Relaxed surfaces of Ba3CeRu2O9 (P63/mmc)

Miller indices refer to the conventional cell with roughly a = 5.9 Å, c = 14.6 Å. A slab's termination, or an adsorbate's site, needn't be the most stable one. Unless it was free, the lattice is the bulk crystal's, which may come from another functional.

A (10-11) slab (36 Ba, 12 Ce, 108 O and 24 Ru atoms, net moment 1.8 μB), relaxed in r2SCAN with the first 70 atoms held:
180
Lattice="11.8142 0 0 2.9537 15.5214 0 0 0 30.6131" pbc="T T F"
O 5.881 14.492 12.447
O 11.82 14.454 12.424
Ba 2.946 14.664 12.405
Ba 8.871 14.656 12.413
Ce 2.951 5.233 12.728
Ce 8.863 5.23 12.73
Ba 5.897 11.329 13.045
O 2.947 11.53 13.034
O 8.887 11.493 13.011
Ba 11.822 11.32 13.053
Ba 5.899 3.282 13.85
Ba 11.824 3.283 13.861
Ba 2.947 8.697 13.935
Ba 8.854 8.686 13.931
O 4.355 0.896 13.988
O 7.474 0.868 13.97
O 10.262 0.924 13.998
O 1.567 0.957 14.001
O 2.96 3.434 13.995
O 8.835 3.39 13.99
O 7.309 6.147 13.99
O 10.406 6.144 13.992
O 1.41 6.177 14.034
O 4.535 6.167 14.023
O 11.8 8.645 14.021
O 5.893 8.673 14.031
Ru 5.917 15.009 14.342
Ru 11.807 15.002 14.329
O 4.497 13.701 14.71
O 7.315 13.65 14.723
O 10.412 13.65 14.727
O 13.186 13.686 14.713
Ru 2.946 1.82 15.146
Ru 5.914 6.957 15.142
Ru 11.804 6.971 15.136
Ce 2.956 12.15 15.145
Ce 8.858 12.149 15.142
Ru 8.871 1.806 15.152
O 4.498 10.648 15.565
O 7.317 10.597 15.578
O 10.442 10.612 15.575
O 13.216 10.648 15.561
Ru 5.897 9.289 15.946
Ru 11.821 9.297 15.959
O 2.967 0.104 16.257
O 8.874 0.132 16.267
O 1.551 2.63 16.298
O 4.325 2.61 16.265
O 7.45 2.6 16.253
O 10.269 2.633 16.295
O 5.901 5.343 16.293
O 11.84 5.386 16.298
O 7.293 7.82 16.286
O 4.506 7.881 16.3
O 10.413 7.852 16.29
O 13.2 7.909 16.317
Ba 5.913 0.08 16.353
Ba 11.821 0.091 16.357
Ba 2.961 5.495 16.438
Ba 8.85 5.494 16.427
Ba 5.917 12.97 17.243
Ba 11.806 12.978 17.235
O 2.927 12.806 17.277
O 8.867 12.768 17.254
Ce 5.909 3.544 17.56
Ce 11.812 3.547 17.558
O 5.933 9.807 17.841
Ba 2.943 9.642 17.875
Ba 8.868 9.634 17.883
O 11.808 9.844 17.864
Ce 11.824 6.914 7.929
O 11.779 5.142 8.931
O 1.495 7.821 9.034
O 10.318 7.832 8.995
O 10.505 2.522 9.17
O 7.225 2.567 9.188
Ba 3.209 5.103 9.228
Ba 8.583 5.2 9.209
O 7.513 7.796 9.231
O 3.009 10.376 9.235
O 8.821 10.384 9.232
O 4.498 2.629 9.29
O 1.409 2.693 9.284
O 5.931 5.121 9.292
O 4.3 7.785 9.264
Ba 5.902 9.999 9.278
Ba 11.828 10.324 9.443
Ru 5.897 1.2 9.673
Ru 11.839 1.221 9.679
O 4.333 15.406 9.988
O 7.493 15.378 10.011
O 10.255 15.391 10.064
O 13.396 15.389 10.078
Ru 11.829 3.601 10.238
Ru 2.984 8.619 10.234
Ru 8.836 8.614 10.21
Ru 5.892 3.573 10.294
Ce 5.914 13.864 10.346
Ce 11.823 13.941 10.343
O 4.433 12.339 10.746
O 10.352 12.294 10.734
O 13.297 12.302 10.747
O 7.397 12.332 10.765
Ru 2.962 11.042 11.081
Ru 8.864 11.035 11.074
O 10.406 4.426 11.32
Ba 2.96 1.787 11.414
Ba 8.868 1.824 11.387
O 7.346 4.341 11.443
O 1.366 4.509 11.391
O 8.892 6.992 11.414
O 10.261 9.533 11.376
O 13.372 9.543 11.4
O 4.335 9.579 11.416
O 7.488 9.56 11.408
O 5.903 1.854 11.483
O 11.834 1.945 11.46
O 4.503 4.387 11.469
O 2.943 7.029 11.477
Ba 5.905 7.059 11.522
Ba 11.819 7.119 11.679
Ba 8.866 1.606 18.637
Ba 5.915 7.006 18.737
Ba 11.797 6.989 18.73
Ba 2.947 1.688 18.818
O 1.509 4.498 18.832
O 4.383 4.497 18.816
O 5.926 1.78 18.893
O 11.785 1.787 18.922
O 7.464 4.432 18.897
O 10.249 4.438 18.912
O 2.928 6.97 18.936
O 4.357 14.776 18.897
O 7.457 14.758 18.888
O 10.268 14.796 18.887
O 13.348 14.793 18.923
O 8.866 6.912 18.96
Ru 2.954 13.328 19.183
Ru 8.851 13.323 19.171
O 4.341 11.969 19.517
O 7.476 11.958 19.528
O 10.245 11.994 19.501
O 13.369 11.995 19.524
Ru 2.952 5.257 20.011
Ce 5.909 10.502 19.976
Ce 11.806 10.48 19.975
Ru 5.882 0.136 20.098
Ru 11.838 0.142 20.114
Ru 8.858 5.224 20.077
O 4.351 8.938 20.341
O 7.445 8.909 20.353
O 10.272 8.924 20.392
O 13.346 8.942 20.407
O 2.957 3.655 20.942
Ru 2.954 7.619 20.874
Ru 8.854 7.581 20.881
Ba 5.649 3.644 21.032
Ba 12.078 3.616 21.039
Ba 11.796 13.877 20.951
O 1.324 0.966 21.11
O 4.584 0.968 21.09
O 4.39 6.192 21.145
O 2.998 13.849 21.101
O 8.805 13.853 21.095
Ba 5.907 14.214 21.051
O 7.456 6.12 21.204
O 10.262 6.126 21.222
O 1.526 6.179 21.174
O 7.363 0.889 21.323
O 10.358 0.892 21.345
O 8.858 3.559 21.265
Ba 2.981 10.976 21.781
Ba 8.838 10.96 21.785
O 11.769 11.152 22.002
O 5.896 10.878 22.083
Ce 8.854 1.849 22.359
Ba 11.801 7.877 22.399
Ba 5.905 7.978 22.414
O 8.841 8.332 22.596
O 2.981 8.352 22.6

A (10-11) slab (36 Ba, 12 Ce, 108 O and 24 Ru atoms, net moment 0.4 μB), relaxed in r2SCAN:
180
Lattice="11.8142 0 0 2.9537 15.5214 0 0 0 30.2879" pbc="T T F"
Ce 11.824 6.833 7.969
O 5.785 12.614 8.388
O 11.74 12.725 8.375
Ba 2.966 12.955 8.568
Ba 8.938 12.954 8.554
O 1.505 7.758 9.023
O 10.329 7.808 8.968
O 11.737 5.115 9.068
O 7.568 7.75 9.137
O 7.216 2.506 9.249
O 10.481 2.474 9.208
O 4.267 7.748 9.189
Ba 5.906 10.039 9.174
O 2.992 10.403 9.222
O 8.833 10.408 9.211
O 4.462 2.622 9.337
O 1.411 2.682 9.298
Ba 3.211 5.078 9.293
Ba 8.571 5.135 9.256
O 5.924 5.076 9.413
Ba 11.819 10.311 9.414
O 7.594 15.224 9.391
O 4.278 15.275 9.513
Ru 5.86 1.118 9.568
Ru 11.859 1.158 9.566
O 10.172 15.216 9.878
O 13.503 15.203 9.853
Ce 5.913 13.759 10.124
Ru 2.997 8.575 10.212
Ru 8.832 8.572 10.175
Ce 11.829 13.821 10.193
Ru 11.818 3.515 10.299
Ru 5.879 3.483 10.363
O 7.506 12.37 10.849
O 10.274 12.265 10.89
O 13.343 12.253 10.862
O 4.292 12.406 10.902
Ru 2.959 10.931 11.162
Ru 8.855 10.922 11.151
O 8.873 6.911 11.336
O 5.888 1.665 11.408
Ba 8.874 1.711 11.378
Ba 2.929 1.769 11.419
O 11.835 1.766 11.394
O 10.405 4.289 11.435
O 2.977 6.957 11.425
O 10.237 9.423 11.413
O 13.394 9.433 11.425
O 4.38 9.502 11.385
O 7.45 9.473 11.366
O 7.349 4.194 11.529
O 1.372 4.394 11.493
Ba 5.907 7.078 11.491
O 4.495 4.263 11.571
Ba 11.817 7.144 11.691
O 5.923 14.63 12.206
O 11.852 14.499 12.375
Ba 2.963 14.574 12.381
Ba 8.875 14.557 12.404
Ce 2.926 5.229 12.805
Ce 8.875 5.215 12.775
Ba 5.904 11.339 13.013
O 2.947 11.333 13.085
O 8.837 11.316 13.08
Ba 11.815 11.375 13.125
Ba 5.912 3.224 13.837
O 4.322 0.901 13.922
Ba 11.815 3.229 13.868
Ba 2.99 8.684 13.947
Ba 8.827 8.675 13.922
O 1.57 0.93 13.96
O 7.446 0.869 13.961
O 10.288 0.904 13.993
O 4.518 6.233 14.024
O 7.321 6.226 13.957
O 10.395 6.229 13.984
O 1.4 6.251 14.041
O 2.924 3.429 14.072
O 8.871 3.406 14.062
O 5.928 8.748 14.105
O 11.813 8.737 14.106
Ru 5.922 14.999 14.205
Ru 11.81 14.979 14.254
O 4.553 13.632 14.526
O 7.298 13.619 14.567
O 10.402 13.596 14.588
O 13.234 13.635 14.601
Ru 8.878 1.76 15.122
Ru 5.924 7.005 15.13
Ce 8.837 12.142 15.143
Ce 2.977 12.156 15.145
Ru 2.936 1.772 15.158
Ru 11.797 7.017 15.166
O 4.516 10.679 15.72
O 10.394 10.663 15.687
O 13.226 10.702 15.7
O 7.261 10.666 15.762
Ru 11.818 9.319 16.034
Ru 5.892 9.3 16.083
O 2.932 0.029 16.183
O 8.861 0.04 16.182
O 7.46 2.526 16.247
O 5.937 5.348 16.216
O 11.804 5.371 16.226
Ba 5.87 0.093 16.341
O 4.342 2.543 16.264
O 10.279 2.548 16.304
O 1.539 2.551 16.331
O 7.291 7.847 16.328
O 10.387 7.873 16.295
O 13.228 7.908 16.327
Ba 0.033 0.102 16.366
Ba 8.859 5.548 16.42
O 4.539 7.875 16.366
Ba 2.948 5.552 16.45
Ba 11.814 12.923 17.163
O 2.977 12.983 17.208
O 8.867 12.965 17.202
Ba 5.91 12.959 17.275
Ce 5.934 3.548 17.483
Ce 11.799 3.562 17.513
Ba 2.939 9.741 17.884
Ba 8.851 9.724 17.907
O 11.776 9.8 17.913
O 5.891 9.668 18.082
Ba 8.858 1.633 18.597
O 4.365 4.514 18.717
Ba 2.953 1.699 18.797
O 7.488 4.383 18.795
O 1.511 4.583 18.759
O 5.883 1.82 18.862
O 10.27 4.487 18.853
Ba 5.931 7.008 18.869
O 8.839 7.011 18.894
O 2.972 7.112 18.88
Ba 11.8 7.066 18.909
O 4.364 14.826 18.921
O 7.434 14.796 18.903
O 10.235 14.865 18.863
O 13.391 14.875 18.875
O 11.802 1.866 18.952
Ru 2.959 13.376 19.137
Ru 8.855 13.367 19.126
O 4.308 11.929 19.439
O 7.522 11.892 19.385
O 10.285 12.046 19.426
O 13.354 12.033 19.398
Ru 2.981 5.294 19.925
Ru 8.856 5.262 19.989
Ru 5.863 0.202 20.076
Ru 11.842 0.205 20.113
Ce 11.799 10.477 20.094
Ce 5.901 10.539 20.164
O 10.125 9.095 20.435
O 13.456 9.082 20.41
Ru 8.815 7.619 20.722
Ru 3 7.659 20.72
O 7.536 9.023 20.775
O 2.936 3.701 20.875
O 4.22 9.075 20.896
Ba 11.809 13.988 20.874
Ba 12.103 3.642 21.031
Ba 5.65 3.698 20.995
O 7.449 6.095 20.99
O 4.399 6.155 20.95
O 1.644 6.271 21.039
O 4.594 1.029 21.099
O 10.193 6.303 21.08
O 2.981 13.89 21.077
O 8.822 13.895 21.066
Ba 5.907 14.259 21.114
O 1.293 1.027 21.151
O 8.937 3.662 21.219
O 7.355 1.019 21.265
O 10.346 0.968 21.32
Ba 2.876 11.344 21.734
Ba 8.848 11.343 21.72
O 11.888 11.573 21.913
O 6.029 11.684 21.9
Ce 8.851 1.944 22.319

A (10-12) slab (24 Ba, 8 Ce, 72 O and 16 Ru atoms, net moment 0.1 μB), relaxed in r2SCAN with the first 60 atoms held:
120
Lattice="5.9073 0 0 0 17.8724 0 0 0 32.578" pbc="T T F"
Ba 2.954 13.902 12.62
O 0 13.833 12.804
O 1.545 11.18 13.527
O 4.362 11.18 13.527
Ru 0 15.659 13.472
O 0 5.734 14.004
Ba 2.954 5.932 14.003
O 0 17.548 14.095
Ba 0 8.719 14.157
O 2.954 8.809 14.213
Ba 2.954 17.637 14.151
Ba 0 2.553 14.305
O 2.954 2.75 14.303
Ru 2.954 10.698 14.836
O 1.408 15.177 14.781
O 4.499 15.177 14.781
O 2.954 12.524 15.503
Ba 0 12.455 15.688
Ru 2.954 2.747 16.248
O 1.545 4.142 16.246
O 4.362 4.142 16.246
O 1.569 7.293 16.212
O 4.338 7.293 16.212
O 1.566 10.142 16.231
O 4.341 10.142 16.231
O 1.566 1.246 16.289
O 4.341 1.246 16.289
Ce 0 5.709 16.253
Ru 2.954 8.687 16.264
Ce 2.954 14.644 16.254
Ba 0 16.815 16.8
O 2.954 16.712 16.982
Ru 2.954 0.713 17.643
O 1.384 14.06 17.727
O 4.523 14.06 17.727
O 2.954 2.681 18.236
Ba 0 8.868 18.217
Ba 0 2.703 18.339
O 2.954 8.662 18.251
O 0 5.68 18.446
Ba 2.954 11.638 18.358
Ba 2.954 5.474 18.479
O 0 11.66 18.461
O 1.569 0.282 18.97
O 4.338 0.282 18.97
Ru 0 13.628 19.053
O 0 15.502 19.715
Ba 2.954 15.399 19.896
Ru 0 5.655 20.432
Ce 2.954 8.633 20.444
Ru 0 11.594 20.449
O 1.388 13.095 20.408
O 4.52 13.095 20.408
Ce 0 17.57 20.443
O 1.388 4.2 20.466
O 4.52 4.2 20.466
O 1.384 7.049 20.484
O 4.523 7.049 20.484
O 1.408 10.199 20.45
O 4.499 10.199 20.45
O 3.502 11.858 8.048
O 1.089 13.174 8.461
Ba 5.869 10.809 8.642
Ru 2.774 12.849 9.295
O 1.356 8.42 9.416
O 4.464 8.383 9.453
O 3.002 14.632 9.73
O 2.981 2.473 9.911
O 5.862 5.93 9.981
Ba 2.923 6.187 9.983
Ba 5.836 14.819 10.008
Ba 5.865 2.662 10.135
O 5.868 17.764 10.129
Ba 2.932 17.516 10.319
Ru 5.887 7.855 10.514
O 4.535 12.419 10.507
O 1.831 11.985 10.655
O 5.86 9.654 11.37
Ba 2.935 9.554 11.537
O 1.357 4.379 11.941
Ce 2.945 2.799 12.004
O 4.511 4.332 11.97
Ru 5.894 5.746 12.022
O 1.375 7.246 11.957
O 4.513 7.177 11.969
Ru 5.897 17.653 12.042
O 1.386 1.2 12.1
O 4.5 1.195 12.128
Ce 5.884 11.746 12.079
O 1.424 16.186 12.069
O 4.46 16.203 12.13
Ba 2.956 1.881 20.936
O 0 1.817 21.256
Ru 0.001 3.673 21.897
O 1.546 17.126 21.952
O 4.344 17.132 21.952
Ba 2.958 11.839 22.299
Ba 2.956 5.59 22.402
O 0.004 5.6 22.469
Ba 0.002 8.579 22.474
O 0.002 11.489 22.479
O 2.929 14.669 22.523
Ba 0.003 14.492 22.601
O 2.958 8.626 22.689
O 1.449 3.19 23.272
O 4.46 3.195 23.272
Ru 2.953 16.567 23.275
Ba 0.007 0.108 23.957
O 2.964 0.594 24.13
Ru 2.972 14.438 24.449
O 1.576 12.99 24.475
O 4.354 12.997 24.482
O 1.586 15.904 24.512
O 4.351 15.916 24.512
Ce 2.957 2.623 24.558
Ru 2.963 8.692 24.599
O 1.437 9.724 24.65
O 4.488 9.723 24.655
Ce 0.014 11.554 24.655
O 2.961 6.983 24.98

A (10-10) slab (12 Ba, 4 Ce, 36 O and 8 Ru atoms), relaxed in r2SCAN:
60
Lattice="5.9073 0 0 0 14.6541 0 0 0 25.9602" pbc="T T F"
O 1.373 3.628 8.187
O 4.534 3.628 8.187
Ru 0 4.859 8.834
Ru 0 2.416 8.88
O 2.954 8.972 8.959
O 2.954 12.976 8.971
Ba 0 13.285 9.023
Ba 0 8.664 9.071
O 1.28 1.033 9.346
O 4.628 1.033 9.346
O 1.286 6.203 9.438
O 4.621 6.203 9.438
O 0 3.629 10.346
Ba 2.954 3.691 10.303
Ce 2.954 7.373 10.28
Ce 2.954 14.593 10.273
O 0 10.964 10.553
Ba 2.954 10.984 10.702
O 1.38 8.544 11.45
O 4.528 8.544 11.45
O 1.348 13.424 11.464
O 4.559 13.424 11.464
O 2.954 1.376 12.009
O 2.954 5.97 12.118
Ba 0 1.292 12.158
Ba 0 6.033 12.172
Ru 0 9.748 12.221
Ru 0 12.226 12.266
O 1.56 3.653 12.945
O 4.347 3.653 12.945
O 1.393 11.001 13.016
O 4.514 11.001 13.016
Ru 2.954 2.428 13.694
Ru 2.954 4.906 13.739
Ba 2.954 8.621 13.788
O 0 8.684 13.842
Ba 2.954 13.363 13.802
O 0 13.278 13.952
O 1.605 1.23 14.497
O 4.302 1.23 14.497
O 1.574 6.11 14.51
O 4.333 6.11 14.51
Ba 0 3.67 15.258
O 2.954 3.69 15.408
O 2.954 11.025 15.615
Ce 0 0.061 15.687
Ce 0 7.281 15.68
Ba 0 10.963 15.657
O 1.668 8.451 16.522
O 4.24 8.451 16.522
O 1.674 13.621 16.614
O 4.233 13.621 16.614
Ba 2.954 1.369 16.937
Ba 2.954 5.99 16.89
O 0 1.678 16.99
O 0 5.682 17.001
Ru 2.954 9.795 17.126
Ru 2.954 12.238 17.081
O 1.58 11.026 17.773
O 4.327 11.026 17.773

A (11-22) slab (24 Ba, 8 Ce, 72 O and 16 Ru atoms, net moment 4 μB), relaxed in r2SCAN:
120
Lattice="10.2313 0 0 0 15.8 0 0 0 26.7621" pbc="T T F"
O 3.254 4.747 7.887
O 4.904 10.823 8.039
Ba 9.994 10.03 8.061
O 2.199 9.547 8.334
O 9.358 7.379 8.58
Ru 3.238 11.011 8.591
O 1.61 12.09 8.746
O 5.932 15.122 8.73
O 1.046 15.34 8.719
Ru 2.183 3.731 8.873
Ba 8.429 4.782 8.903
O 4.098 7.414 8.943
Ba 6.616 12.593 8.974
Ce 4.942 5.691 9.268
Ce 0.122 13.692 9.255
O 7.649 1.64 9.41
O 7.694 9.664 9.354
O 2.385 2.088 9.51
O 0.637 4.519 9.605
O 6.88 6.774 9.802
Ba 1.651 7.238 9.815
Ba 3.451 15.309 9.782
O 9.178 11.897 9.891
O 8.423 14.765 9.88
O 4.026 12.288 10.016
Ru 8.493 7.946 10.14
Ru 6.834 0.045 10.163
O 6.05 3.94 10.15
Ba 10.155 1.143 10.627
Ba 5.269 9.028 10.599
O 10.095 9.223 10.563
O 5.289 1.166 10.818
Ru 8.472 10.367 11.019
Ru 6.845 2.425 11.093
O 9.275 6.405 11.146
O 8.497 3.482 11.314
O 0.876 13.994 11.294
O 6.086 14.324 11.273
O 4.273 6.006 11.369
O 6.807 11.366 11.418
Ba 1.636 11.308 11.52
Ba 3.612 3.202 11.7
O 7.643 0.812 11.937
Ce 0.037 4.611 11.923
O 7.728 8.649 11.897
O 2.667 8.424 11.998
Ce 5.04 12.536 12.015
O 2.506 0.525 12.145
O 1.753 5.818 12.478
Ba 6.835 5.883 12.565
Ba 8.542 13.842 12.599
O 9.301 11.008 12.694
O 3.333 13.693 12.725
O 0.969 2.786 12.763
O 4.17 10.679 12.806
O 6.073 3.054 12.881
Ru 3.422 6.807 12.933
Ru 1.677 14.733 13.012
O 0.072 0.097 13.319
Ba 10.173 8.015 13.295
O 5.044 7.972 13.443
Ba 5.174 0.054 13.467
Ru 1.694 1.263 13.829
Ru 3.439 9.137 13.75
O 9.274 5.015 13.881
O 4.147 5.284 13.999
O 1.783 10.177 14.037
O 0.946 13.191 13.956
O 6.046 12.862 14.068
Ba 8.512 2.187 14.197
Ba 6.805 10.028 14.163
O 3.363 2.252 14.284
O 2.61 7.545 14.617
Ce 0.075 11.334 14.747
Ce 5.079 3.459 14.839
O 7.704 7.258 14.825
O 2.449 15.446 14.764
O 7.619 15.221 14.865
Ba 1.504 4.868 15.062
Ba 3.48 12.562 15.242
O 8.54 12.504 15.344
O 0.843 2.064 15.393
O 6.85 4.588 15.448
O 9.261 9.546 15.489
O 4.24 9.876 15.468
O 6.072 1.665 15.616
Ru 8.502 5.645 15.669
Ru 6.875 13.503 15.743
O 10.058 6.904 15.944
Ba 5.192 6.927 16.135
O 5.252 14.647 16.199
Ba 10.078 14.842 16.163
Ru 6.854 0.124 16.622
O 9.297 4.13 16.612
Ru 8.513 8.025 16.599
O 1.09 11.581 16.746
Ba 3.464 0.832 16.947
O 6.924 9.105 16.882
O 6.169 11.973 16.871
O 8.467 1.296 16.96
Ba 1.665 8.56 16.98
O 4.478 3.551 17.157
O 2.731 5.982 17.252
O 7.698 6.43 17.352
O 7.653 14.206 17.408
Ce 0.174 2.379 17.495
Ce 4.994 10.178 17.507
O 1.018 0.656 17.819
Ba 8.731 11.277 17.788
Ba 6.918 3.287 17.859
Ru 2.933 4.338 17.89
O 4.07 8.53 18.043
O 9.415 8.748 18.033
O 3.505 11.78 18.016
O 5.989 0.691 18.183
Ru 1.878 12.859 18.171
O 2.917 14.323 18.428
O 0.212 13.047 18.723
Ba 5.353 13.84 18.701
O 1.862 3.322 18.875
